Relaxed structures from a DFT study of an interstitial O2 molecule in amorphous Ga-Zn oxide (Ga:Zn = 1:1)

They can include metastable forms and reference structures, such as a clean host or a free molecule. Learned potentials proposed many of the starting structures, and made any amorphous part.

A periodic cell (Ga36O92Zn36, net moment 2 μB), relaxed in r2SCAN:
164
Lattice="12.6926 0 0 0 12.6926 0 0 0 12.6926" pbc="T T T"
Zn 10.655 2.767 0.148
O 4.262 9.393 0.088
O 5.564 3.065 0.243
O 10.965 7.897 0.153
O 7.602 0.006 0.345
O 1.978 3.47 0.42
O 11.602 4.796 0.419
Ga 7.324 6.814 0.382
O 4.271 12.622 0.441
O 8.684 2.984 0.717
Ga 1.173 1.872 0.804
Ga 2.496 9.236 0.776
Zn 7.255 10.747 0.789
O 8.851 5.897 0.859
O 9.252 10.47 1.132
Ga 8.163 1.346 1.434
O 12.144 2.297 1.367
O 2.2 11.001 1.405
O 11.929 11.791 1.513
O 3.994 5.41 1.586
O 6.077 7.281 1.638
Ga 5.108 8.818 1.59
O 0.616 8.927 1.631
Ga 3.311 12.401 1.973
Ga 5.753 3.035 2.113
Zn 2.8 4.062 2.132
Ga 10.143 11.715 2.113
O 2.069 1.082 2.228
Ga 0.577 10.722 2.205
O 9.659 0.765 2.317
Zn 12.137 4.269 2.261
Zn 8.712 4.536 2.321
O 3.389 8.374 2.261
O 6.056 10.226 2.266
O 6.679 4.587 2.367
O 6.727 1.575 2.566
Ga 5.379 5.896 2.667
Zn 11.098 1.861 3.02
Ga 12.549 7.929 2.961
O 10.431 3.689 3.134
O 4.259 3.047 3.206
O 1.231 3.899 3.235
O 12.364 6.057 3.215
O 10.837 8.327 3.374
O 4.153 12.162 3.63
Zn 5.988 0.313 3.856
Zn 1.554 2.018 3.869
Ga 2.778 7.963 3.935
O 8.821 5.659 3.969
Zn 10.453 6.58 4.013
O 7.888 8.789 3.999
Ga 6.731 10.161 4.019
O 0.689 10.913 3.988
O 10.3 11.426 3.971
O 7.563 11.841 4.024
Ga 1.127 5.452 4.336
O 5.537 6.708 4.265
Zn 9.681 9.41 4.332
O 12.45 1.354 4.366
O 2.847 6.159 4.354
O 0.964 7.999 4.406
Zn 7.449 6.963 4.529
Zn 12.067 12.064 4.613
O 7.933 3.141 4.757
Ga 4.35 2.769 5.028
Zn 10.067 4.193 4.979
O 7.051 3.907 5.069
O 3.096 9.356 5.064
Ga 3.844 11.024 5.108
Ga 8.922 11.903 5.259
O 5.65 1.508 5.398
O 2.658 2.156 5.521
Zn 1.161 9.709 5.465
O 5.625 10.582 5.484
Zn 4.346 6.235 5.687
O 0.646 4.655 5.885
O 10.584 5.926 5.963
O 9.256 10.248 6.031
O 10.645 2.759 6.117
O 4.464 4.301 6.077
Ga 12.102 1.682 6.208
O 2.669 11.625 6.445
O 7.683 6.941 6.459
O 11.825 12.531 6.464
O 8.495 0.368 6.62
Zn 2.324 0.808 6.944
Zn 1.869 3.592 6.856
O 12.599 9.657 6.931
Ga 6.574 1.485 6.984
Zn 12.086 5.471 7.076
Ga 9.288 6.506 7.135
O 4.627 7.302 7.264
Zn 9.554 1.916 7.436
O 0.732 2.036 7.45
Zn 6.036 10.751 7.395
O 7.815 2.748 7.538
Ga 9.355 9.703 7.757
Ga 12.18 11.309 7.772
Ga 4.606 4.121 7.902
Zn 6.451 7.123 7.852
O 6.168 12.685 8.035
O 5.252 2.415 8.123
O 0.523 6.677 8.103
O 9.851 7.982 8.137
Ga 0.478 8.459 8.237
O 2.877 4.071 8.439
O 8.909 5.249 8.446
O 4.513 10.188 8.388
O 7.709 10.299 8.45
Ga 2.821 11.087 8.368
Zn 8.194 12.214 8.417
Ga 3.897 8.433 8.502
O 2.193 9.163 8.525
O 3.198 0.283 8.645
O 10.535 10.931 8.564
Ga 7.465 4.089 8.733
O 11.513 4.522 8.746
O 5.935 5.128 8.702
O 10.865 1.403 8.783
O 0.916 11.489 8.944
Zn 12.318 2.72 9.115
Ga 4.836 0.952 9.167
O 7.131 7.648 9.644
Zn 0.217 5.573 9.665
Ga 9.959 4.478 9.902
Zn 9.112 7.468 9.923
O 12.551 8.914 9.932
O 8.533 0.334 10.108
O 4.15 7.595 10.109
Ga 2.692 3.638 10.269
Zn 11.024 10.18 10.278
Ga 10.084 1.299 10.441
O 0.854 3.668 10.361
O 8.158 3.67 10.364
Zn 5.651 6.427 10.354
Zn 7.287 9.46 10.379
Zn 2.241 0.389 10.597
Ga 1.214 10.225 10.568
O 2.837 11.199 10.643
O 3.408 1.994 10.659
O 5.694 0.758 10.756
O 10.096 6.082 10.839
O 9.413 9.323 10.814
O 10.653 3.043 10.908
O 3.532 5.078 11.048
Zn 2.629 6.934 11.005
Ga 7.19 12.57 11.27
O 0.809 6.311 11.352
O 6.51 10.834 11.484
O 12.367 10.872 11.508
Zn 12.62 8.024 11.832
O 1.746 8.796 11.828
Zn 4.454 11.067 11.829
O 6.415 5.62 11.966
O 10.614 0.642 12.068
O 0.966 0.713 12.073
Zn 7.398 3.816 12.125
Zn 4.609 1.56 12.194
Zn 0.638 4.531 12.197
Ga 12.133 12.42 12.411
Zn 4.615 4.812 12.572
O 7.75 8.515 12.614
Ga 10.43 6.114 12.651
Ga 9.513 9.052 12.666

A periodic cell (Ga36O92Zn36, net moment 2 μB), relaxed in HSE06:
164
Lattice="12.6926 0 0 0 12.6926 0 0 0 12.6926" pbc="T T T"
Zn 10.651 2.764 0.141
O 10.963 7.892 0.147
O 4.26 9.401 0.096
O 5.564 3.063 0.248
O 7.603 0.008 0.343
O 1.964 3.464 0.434
O 11.603 4.801 0.416
Ga 7.326 6.812 0.388
O 4.255 12.628 0.445
O 8.681 2.977 0.715
Ga 1.164 1.869 0.814
Ga 2.498 9.245 0.779
Zn 7.263 10.745 0.787
O 8.852 5.895 0.853
O 9.259 10.468 1.129
Ga 8.159 1.346 1.433
O 12.138 2.298 1.366
O 2.199 10.997 1.427
O 11.925 11.782 1.501
O 4.003 5.399 1.591
O 6.071 7.28 1.631
Ga 5.105 8.814 1.588
O 0.612 8.927 1.635
Ga 3.304 12.404 1.977
Ga 5.756 3.038 2.113
Zn 2.804 4.053 2.133
Ga 10.144 11.719 2.102
O 2.066 1.085 2.233
Ga 0.569 10.718 2.201
O 9.657 0.764 2.303
Zn 12.137 4.274 2.258
Zn 8.715 4.551 2.33
O 3.387 8.367 2.25
O 6.059 10.212 2.264
O 6.68 4.585 2.368
O 6.724 1.577 2.558
Ga 5.384 5.894 2.662
Zn 11.091 1.866 3.016
Ga 12.546 7.929 2.957
O 10.437 3.694 3.14
O 4.267 3.046 3.21
O 1.232 3.906 3.24
O 12.37 6.06 3.214
O 10.846 8.329 3.394
O 4.151 12.159 3.628
Zn 5.982 0.327 3.86
Zn 1.541 2.022 3.874
Ga 2.775 7.965 3.921
O 8.832 5.668 3.972
Zn 10.466 6.583 4.027
O 7.879 8.801 4.01
Ga 6.717 10.164 4.018
O 0.648 10.897 3.981
O 10.277 11.439 3.962
O 7.543 11.84 4.042
Ga 1.132 5.461 4.332
O 5.544 6.692 4.26
Zn 9.67 9.426 4.309
O 12.44 1.348 4.369
O 2.846 6.171 4.353
O 0.967 7.988 4.391
Zn 7.453 6.97 4.532
Zn 12.046 12.065 4.611
O 7.893 3.159 4.77
Ga 4.342 2.774 5.03
Zn 10.094 4.195 4.984
O 3.084 9.366 5.034
O 7.057 3.933 5.114
Ga 3.84 11.024 5.103
Ga 8.906 11.899 5.261
O 5.649 1.524 5.403
Zn 1.148 9.693 5.444
O 2.659 2.153 5.523
O 5.612 10.57 5.482
Zn 4.348 6.234 5.683
O 0.666 4.682 5.889
O 10.588 5.924 5.974
O 9.272 10.255 6.027
O 10.651 2.744 6.11
O 4.454 4.297 6.085
Ga 12.103 1.669 6.211
O 2.686 11.626 6.45
O 7.693 6.939 6.46
O 11.853 12.521 6.469
O 8.494 0.364 6.619
Zn 1.872 3.592 6.85
O 12.616 9.643 6.934
Zn 2.325 0.803 6.95
Ga 6.561 1.491 6.991
Zn 12.1 5.486 7.081
Ga 9.29 6.504 7.138
O 4.63 7.309 7.263
Zn 9.547 1.914 7.419
O 0.73 2.041 7.442
Zn 6.023 10.756 7.394
O 7.804 2.741 7.549
Ga 9.36 9.707 7.748
Zn 6.455 7.119 7.842
Ga 12.194 11.29 7.766
Ga 4.607 4.117 7.905
O 6.161 12.69 8.03
O 5.247 2.413 8.133
O 0.529 6.683 8.115
O 9.841 7.985 8.13
Ga 0.496 8.46 8.246
O 2.883 4.062 8.441
O 8.911 5.242 8.439
O 4.512 10.183 8.394
O 7.717 10.305 8.437
Ga 2.825 11.083 8.368
Zn 8.177 12.221 8.418
Ga 3.903 8.428 8.507
O 2.205 9.158 8.528
O 3.202 0.276 8.649
O 10.553 10.914 8.555
Ga 7.468 4.091 8.732
O 5.937 5.12 8.697
O 10.853 1.414 8.781
O 11.509 4.532 8.751
O 0.925 11.472 8.937
Zn 12.307 2.73 9.105
Ga 4.83 0.95 9.17
O 7.135 7.654 9.636
Zn 0.221 5.571 9.667
Ga 9.955 4.482 9.902
Zn 9.117 7.474 9.92
O 12.565 8.914 9.936
O 8.525 0.34 10.11
O 4.152 7.581 10.104
Ga 2.69 3.633 10.267
Zn 11.031 10.172 10.27
Ga 10.078 1.301 10.433
O 0.856 3.667 10.358
O 8.153 3.684 10.361
Zn 5.672 6.438 10.351
Zn 7.305 9.472 10.364
Zn 2.247 0.384 10.614
Ga 1.218 10.225 10.571
O 2.834 11.197 10.648
O 3.407 1.992 10.658
O 5.686 0.739 10.753
O 10.084 6.079 10.842
O 9.42 9.323 10.819
O 10.636 3.044 10.902
Zn 2.638 6.925 11.015
O 3.516 5.065 11.062
Ga 7.189 12.57 11.274
O 0.811 6.312 11.352
O 6.522 10.834 11.484
O 12.372 10.878 11.497
Zn 12.63 8.022 11.834
O 1.75 8.802 11.837
Zn 4.456 11.071 11.836
O 10.625 0.641 12.047
O 6.414 5.628 11.97
O 0.965 0.71 12.087
Zn 7.401 3.821 12.126
Zn 4.615 1.56 12.19
Zn 0.643 4.532 12.194
Ga 12.133 12.418 12.403
Zn 4.622 4.812 12.572
Ga 10.428 6.112 12.647
O 7.764 8.504 12.62
Ga 9.516 9.048 12.667

A periodic cell (Ga36O92Zn36, charge -1, net moment 1 μB), relaxed in r2SCAN:
164
Lattice="12.6926 0 0 0 12.6926 0 0 0 12.6926" pbc="T T T"
O 10.992 7.86 0.132
O 4.283 9.361 0.072
Zn 10.658 2.661 0.163
O 5.578 3.026 0.203
O 7.557 12.634 0.311
O 1.988 3.435 0.383
O 11.641 4.774 0.402
Ga 7.352 6.767 0.36
O 4.275 12.581 0.398
O 8.665 2.943 0.66
Zn 7.277 10.676 0.75
Ga 1.184 1.836 0.779
Ga 2.514 9.192 0.752
O 8.876 5.875 0.886
O 9.277 10.421 1.053
Ga 8.156 1.29 1.365
O 12.166 2.26 1.362
O 2.232 10.95 1.394
O 11.995 11.721 1.43
O 4.009 5.378 1.553
O 6.088 7.237 1.598
Ga 5.127 8.781 1.579
O 0.62 8.878 1.637
Ga 3.333 12.367 1.941
O 9.759 0.729 2.01
Ga 10.203 11.669 1.994
Ga 5.773 2.994 2.078
Zn 2.815 4.027 2.089
O 2.097 1.051 2.197
Zn 12.153 4.224 2.244
O 3.403 8.329 2.235
Ga 0.609 10.674 2.195
Zn 8.701 4.473 2.317
O 6.097 10.173 2.253
O 6.678 4.545 2.364
O 6.738 1.527 2.507
Ga 5.389 5.863 2.644
Zn 11.044 1.837 3.025
Ga 12.513 7.883 2.961
O 10.44 3.696 3.088
O 4.275 3.009 3.166
O 1.263 3.865 3.208
O 12.384 6.011 3.212
O 10.795 8.217 3.408
O 4.178 12.14 3.599
Zn 6.017 0.304 3.84
Zn 1.593 1.991 3.845
O 10.345 11.389 3.838
Ga 2.767 7.94 3.907
O 8.751 5.534 4.016
Zn 10.43 6.445 4.032
O 7.926 8.764 4.022
Ga 6.782 10.146 4.014
O 0.72 10.939 3.968
O 7.573 11.831 4.011
O 5.535 6.712 4.224
O 12.487 1.366 4.346
Ga 1.139 5.404 4.319
O 2.847 6.142 4.34
Zn 9.717 9.453 4.303
O 0.96 8.008 4.379
O 9.52 1.254 4.521
Zn 7.452 6.933 4.516
Zn 12.059 12.08 4.554
O 8.606 2.185 4.754
Ga 4.413 2.759 4.991
Zn 9.825 4.013 4.963
O 3.104 9.337 5.026
Ga 3.868 10.997 5.068
Ga 8.982 12.084 5.18
O 5.714 1.517 5.365
Zn 1.169 9.712 5.427
O 2.719 2.147 5.494
O 5.638 10.545 5.456
Zn 4.36 6.217 5.654
O 0.705 4.62 5.88
O 10.556 5.869 5.944
O 4.584 4.288 6.03
O 9.322 10.39 5.971
Ga 12.138 1.699 6.176
O 10.825 2.945 6.288
O 7.682 6.945 6.442
O 2.693 11.605 6.407
O 11.823 12.539 6.419
O 8.483 0.364 6.74
Zn 1.914 3.553 6.841
Zn 2.355 0.786 6.902
Ga 6.725 1.478 6.908
O 12.611 9.648 6.895
Zn 12.018 5.279 7.028
Ga 9.302 6.52 7.093
O 4.62 7.286 7.232
Zn 9.613 1.941 7.411
O 0.784 1.994 7.432
O 7.893 2.869 7.374
Zn 6.05 10.743 7.357
Ga 9.377 9.74 7.665
Ga 12.192 11.31 7.724
Zn 6.447 7.114 7.826
Ga 4.679 4.083 7.854
O 0.452 6.621 8.015
O 6.175 12.673 7.966
O 5.391 2.415 8.121
O 9.859 8.017 8.069
Ga 0.463 8.401 8.17
O 4.512 10.163 8.336
Ga 2.836 11.077 8.328
O 2.951 4.029 8.397
O 7.72 10.263 8.406
Zn 8.193 12.172 8.442
O 8.927 5.335 8.481
Ga 3.896 8.411 8.476
O 2.18 9.12 8.523
O 10.561 10.925 8.537
O 3.234 0.276 8.606
Ga 7.508 4.118 8.652
O 5.962 5.136 8.666
O 10.896 1.375 8.776
O 11.505 4.474 8.776
O 0.943 11.47 8.886
Ga 4.898 0.919 9.08
Zn 12.348 2.682 9.085
Zn 0.225 5.565 9.61
O 7.136 7.62 9.614
Zn 9.126 7.411 9.844
Ga 9.962 4.444 9.918
O 12.565 8.847 9.883
O 8.528 0.326 10.109
O 4.167 7.578 10.083
Ga 2.727 3.62 10.23
Zn 11.048 10.122 10.223
O 8.163 3.625 10.283
O 0.888 3.651 10.305
Zn 5.668 6.401 10.329
Zn 7.32 9.421 10.326
Ga 10.105 1.263 10.419
Ga 1.251 10.153 10.489
Zn 2.291 0.361 10.556
O 3.423 1.982 10.638
O 2.859 11.155 10.588
O 5.669 0.673 10.71
O 9.435 9.27 10.761
O 10.636 3.004 10.935
O 10.079 6.05 10.854
O 3.563 5.06 11.018
Zn 2.648 6.905 10.98
Ga 7.177 12.516 11.238
O 0.828 6.275 11.303
O 6.521 10.771 11.435
O 12.417 10.81 11.435
Zn 12.635 7.982 11.794
O 1.766 8.749 11.804
Zn 4.47 11.024 11.787
O 6.448 5.577 11.933
O 10.678 0.557 11.995
O 1.017 0.677 12.039
Zn 7.412 3.765 12.055
Zn 0.643 4.489 12.148
Zn 4.619 1.522 12.151
Ga 12.201 12.354 12.341
Zn 4.641 4.776 12.544
O 7.77 8.466 12.581
Ga 9.534 8.997 12.606
Ga 10.448 6.073 12.657

A periodic cell (Ga36O92Zn36, charge -1, net moment 1 μB), relaxed in HSE06:
164
Lattice="12.6926 0 0 0 12.6926 0 0 0 12.6926" pbc="T T T"
O 10.989 7.857 0.123
O 4.28 9.366 0.081
Zn 10.652 2.645 0.157
O 5.577 3.024 0.21
O 7.554 12.634 0.309
O 1.974 3.432 0.396
O 11.647 4.787 0.403
Ga 7.354 6.766 0.366
O 4.261 12.586 0.399
O 8.66 2.933 0.656
Zn 7.283 10.672 0.748
Ga 1.177 1.836 0.788
Ga 2.514 9.2 0.757
O 8.877 5.873 0.879
O 9.284 10.421 1.046
Ga 8.153 1.288 1.362
O 12.162 2.263 1.362
O 2.231 10.946 1.415
O 11.99 11.712 1.418
O 4.017 5.368 1.558
O 6.082 7.234 1.593
Ga 5.123 8.775 1.578
O 0.617 8.878 1.644
Ga 3.327 12.37 1.943
O 9.758 0.728 1.997
Ga 10.202 11.674 1.984
Ga 5.777 2.996 2.08
Zn 2.819 4.018 2.092
O 2.097 1.056 2.201
Zn 12.151 4.23 2.242
O 3.4 8.322 2.226
Ga 0.6 10.671 2.192
Zn 8.705 4.486 2.323
O 6.102 10.154 2.252
O 6.682 4.543 2.365
O 6.736 1.527 2.498
Ga 5.395 5.858 2.639
Zn 11.037 1.84 3.022
Ga 12.512 7.883 2.961
O 10.443 3.698 3.092
O 4.286 3.012 3.172
O 1.265 3.873 3.215
O 12.391 6.015 3.216
O 10.806 8.221 3.427
O 4.177 12.136 3.594
Zn 6.011 0.314 3.839
Zn 1.581 1.995 3.849
O 10.323 11.399 3.827
Ga 2.764 7.942 3.895
O 8.767 5.542 4.018
Zn 10.447 6.451 4.048
O 7.917 8.77 4.039
Ga 6.768 10.142 4.015
O 0.683 10.925 3.962
O 7.552 11.824 4.027
O 5.541 6.691 4.22
O 12.478 1.359 4.349
Ga 1.145 5.41 4.318
O 2.846 6.154 4.341
Zn 9.705 9.464 4.287
O 0.963 7.998 4.37
O 9.489 1.251 4.516
Zn 7.453 6.931 4.521
Zn 12.037 12.077 4.555
O 8.607 2.176 4.756
Ga 4.41 2.763 4.994
Zn 9.838 4.018 4.964
O 3.094 9.347 4.997
Ga 3.865 10.997 5.064
Ga 8.963 12.08 5.18
O 5.715 1.529 5.366
Zn 1.16 9.7 5.409
O 2.722 2.144 5.495
O 5.626 10.532 5.454
Zn 4.362 6.215 5.652
O 0.724 4.648 5.889
O 4.572 4.285 6.039
O 10.558 5.868 5.957
O 9.336 10.4 5.968
Ga 12.14 1.686 6.178
O 10.823 2.922 6.275
O 7.686 6.927 6.444
O 2.712 11.606 6.412
O 11.848 12.531 6.425
O 8.472 0.365 6.735
Zn 1.918 3.552 6.836
Zn 2.361 0.783 6.908
Ga 6.717 1.483 6.909
O 12.628 9.637 6.899
Zn 12.037 5.313 7.032
Ga 9.301 6.517 7.098
O 4.622 7.292 7.232
Zn 9.605 1.941 7.4
O 0.783 1.998 7.424
O 7.883 2.865 7.386
Zn 6.038 10.748 7.355
Ga 9.381 9.746 7.657
Ga 12.206 11.294 7.72
Zn 6.448 7.105 7.819
Ga 4.68 4.076 7.859
O 0.463 6.632 8.031
O 6.173 12.678 7.962
O 5.384 2.409 8.122
O 9.845 8.021 8.061
Ga 0.483 8.407 8.18
O 4.513 10.159 8.344
Ga 2.841 11.074 8.33
O 2.957 4.019 8.401
O 7.728 10.273 8.393
Zn 8.18 12.182 8.441
O 8.928 5.332 8.48
Ga 3.903 8.408 8.481
O 2.194 9.118 8.524
O 10.578 10.91 8.528
O 3.241 0.269 8.611
Ga 7.511 4.12 8.654
O 5.963 5.127 8.666
O 10.883 1.387 8.775
O 11.501 4.485 8.776
O 0.952 11.456 8.879
Ga 4.899 0.914 9.079
Zn 12.337 2.693 9.073
Zn 0.228 5.562 9.613
O 7.138 7.627 9.607
Zn 9.127 7.415 9.842
Ga 9.96 4.449 9.919
O 12.579 8.852 9.886
O 8.524 0.325 10.113
O 4.169 7.565 10.078
Ga 2.724 3.616 10.229
Zn 11.053 10.116 10.215
O 8.162 3.636 10.282
O 0.889 3.653 10.302
Zn 5.685 6.41 10.327
Zn 7.335 9.435 10.308
Ga 10.097 1.268 10.413
Ga 1.252 10.158 10.495
Zn 2.297 0.359 10.573
O 3.417 1.981 10.643
O 2.855 11.156 10.592
O 5.67 0.67 10.705
O 9.439 9.269 10.766
O 10.623 3.006 10.931
O 10.071 6.049 10.856
O 3.55 5.049 11.031
Zn 2.656 6.898 10.988
Ga 7.175 12.517 11.241
O 0.832 6.279 11.301
O 6.528 10.772 11.431
O 12.417 10.82 11.423
Zn 12.644 7.981 11.795
O 1.767 8.76 11.814
Zn 4.471 11.025 11.793
O 6.448 5.584 11.938
O 10.688 0.563 11.979
O 1.014 0.676 12.053
Zn 4.625 1.522 12.147
Zn 7.414 3.769 12.056
Zn 0.647 4.494 12.147
Ga 12.2 12.355 12.336
Zn 4.646 4.776 12.544
O 7.783 8.458 12.591
Ga 9.537 8.994 12.607
Ga 10.448 6.073 12.653

A periodic cell (Ga36O92Zn36, charge -2), relaxed in r2SCAN:
164
Lattice="12.6926 0 0 0 12.6926 0 0 0 12.6926" pbc="T T T"
O 10.998 7.863 0.134
O 4.29 9.361 0.085
Zn 10.614 2.516 0.203
O 5.547 3.041 0.203
O 7.543 12.615 0.326
O 1.967 3.423 0.37
O 11.675 4.81 0.42
Ga 7.355 6.778 0.379
O 4.27 12.574 0.383
O 8.623 2.921 0.686
Zn 7.294 10.652 0.743
Ga 1.16 1.827 0.785
Ga 2.513 9.187 0.751
O 8.87 5.866 0.887
O 9.299 10.435 1.019
Ga 8.113 1.271 1.406
O 12.148 2.233 1.386
O 2.237 10.947 1.385
O 12.018 11.719 1.395
O 3.992 5.402 1.546
O 6.086 7.248 1.612
Ga 5.13 8.797 1.602
O 0.618 8.88 1.646
Ga 3.34 12.365 1.935
O 9.757 0.741 1.962
Ga 10.226 11.685 1.961
Ga 5.744 3.004 2.079
Zn 2.8 4.038 2.061
O 2.118 1.061 2.185
Zn 12.155 4.197 2.239
O 3.404 8.343 2.244
Ga 0.615 10.677 2.197
Zn 8.694 4.454 2.318
O 6.66 4.55 2.346
O 6.12 10.179 2.266
O 6.65 1.498 2.475
Ga 5.376 5.868 2.644
Ga 12.495 7.882 2.968
Zn 10.957 1.831 3.119
O 10.446 3.719 3.072
O 4.259 3.053 3.182
O 1.271 3.865 3.2
O 12.399 6.011 3.22
O 10.774 8.181 3.422
O 4.182 12.145 3.595
Zn 1.619 1.995 3.842
O 10.399 11.346 3.775
Zn 6.035 0.316 3.88
Ga 2.751 7.958 3.91
O 8.723 5.533 4.001
Zn 10.438 6.386 4.039
Ga 6.822 10.189 4.026
O 0.762 10.983 3.961
O 7.616 11.871 4.006
O 7.939 8.788 4.067
O 5.532 6.718 4.223
Ga 1.141 5.393 4.318
O 2.837 6.162 4.337
Zn 9.742 9.48 4.301
O 12.538 1.38 4.351
O 0.952 8.055 4.373
Zn 7.455 6.944 4.509
Zn 12.06 12.107 4.527
O 9.827 1.179 4.719
O 8.727 2.188 4.832
Zn 9.707 3.921 4.943
Ga 4.415 2.779 5.003
O 3.121 9.341 5.037
Ga 3.873 11.005 5.062
Ga 9.036 12.192 5.166
O 5.716 1.541 5.375
Zn 1.174 9.748 5.421
O 2.732 2.147 5.503
O 5.653 10.592 5.451
Zn 4.35 6.23 5.648
O 0.741 4.632 5.89
O 10.531 5.872 5.946
O 4.58 4.31 6.04
O 9.368 10.476 5.955
Ga 12.131 1.699 6.163
O 10.96 3.085 6.35
O 7.663 6.931 6.44
O 2.699 11.604 6.408
O 11.908 12.528 6.415
O 8.418 0.386 6.77
Zn 2.337 0.782 6.902
Ga 6.731 1.501 6.918
Zn 1.922 3.546 6.85
O 12.627 9.634 6.893
Zn 11.924 5.074 6.99
Ga 9.298 6.543 7.085
Zn 9.589 2.001 7.229
O 4.606 7.286 7.235
O 0.792 1.989 7.436
O 7.863 2.913 7.415
Zn 6.038 10.779 7.359
Ga 9.382 9.791 7.637
Ga 12.213 11.294 7.718
Zn 6.437 7.127 7.824
Ga 4.676 4.105 7.865
O 0.385 6.579 7.962
O 9.833 8.059 8.046
O 6.135 12.691 7.983
O 5.358 2.428 8.117
Ga 0.445 8.35 8.146
O 4.5 10.153 8.32
Ga 2.84 11.081 8.329
O 2.946 4.053 8.406
O 7.72 10.289 8.389
O 8.925 5.397 8.518
Ga 3.885 8.404 8.483
O 10.586 10.931 8.541
Zn 8.157 12.209 8.456
O 3.22 0.274 8.614
O 2.161 9.092 8.557
O 10.834 1.425 8.721
Ga 7.514 4.17 8.675
O 5.951 5.161 8.687
O 11.471 4.456 8.825
O 0.958 11.451 8.887
Ga 4.876 0.947 9.096
Zn 12.331 2.665 9.053
Zn 0.21 5.566 9.571
O 7.129 7.641 9.609
Zn 9.124 7.393 9.819
O 12.558 8.806 9.868
Ga 9.951 4.436 9.97
O 8.517 0.323 10.129
O 4.165 7.579 10.093
Ga 2.712 3.613 10.228
Zn 11.057 10.093 10.209
O 0.875 3.624 10.289
O 8.148 3.672 10.313
Zn 5.681 6.428 10.342
Zn 7.341 9.448 10.291
Ga 10.101 1.263 10.38
Ga 1.271 10.102 10.455
Zn 2.291 0.345 10.553
O 3.426 1.976 10.625
O 2.868 11.134 10.583
O 5.674 0.699 10.718
O 9.432 9.259 10.75
O 10.076 6.058 10.875
O 10.596 2.982 10.992
O 3.545 5.051 11.023
Zn 2.642 6.887 10.973
O 0.822 6.258 11.266
Ga 7.166 12.522 11.255
O 6.517 10.769 11.418
O 12.442 10.77 11.412
Zn 12.631 7.955 11.776
O 1.771 8.72 11.805
Zn 4.474 11.013 11.783
O 10.7 0.511 11.938
O 6.439 5.598 11.948
O 1.027 0.669 12.032
Zn 7.402 3.774 12.085
Zn 0.613 4.467 12.118
Zn 4.609 1.525 12.157
Ga 12.226 12.321 12.304
Zn 4.634 4.795 12.542
O 7.777 8.48 12.611
Ga 9.546 8.997 12.595
Ga 10.453 6.071 12.677
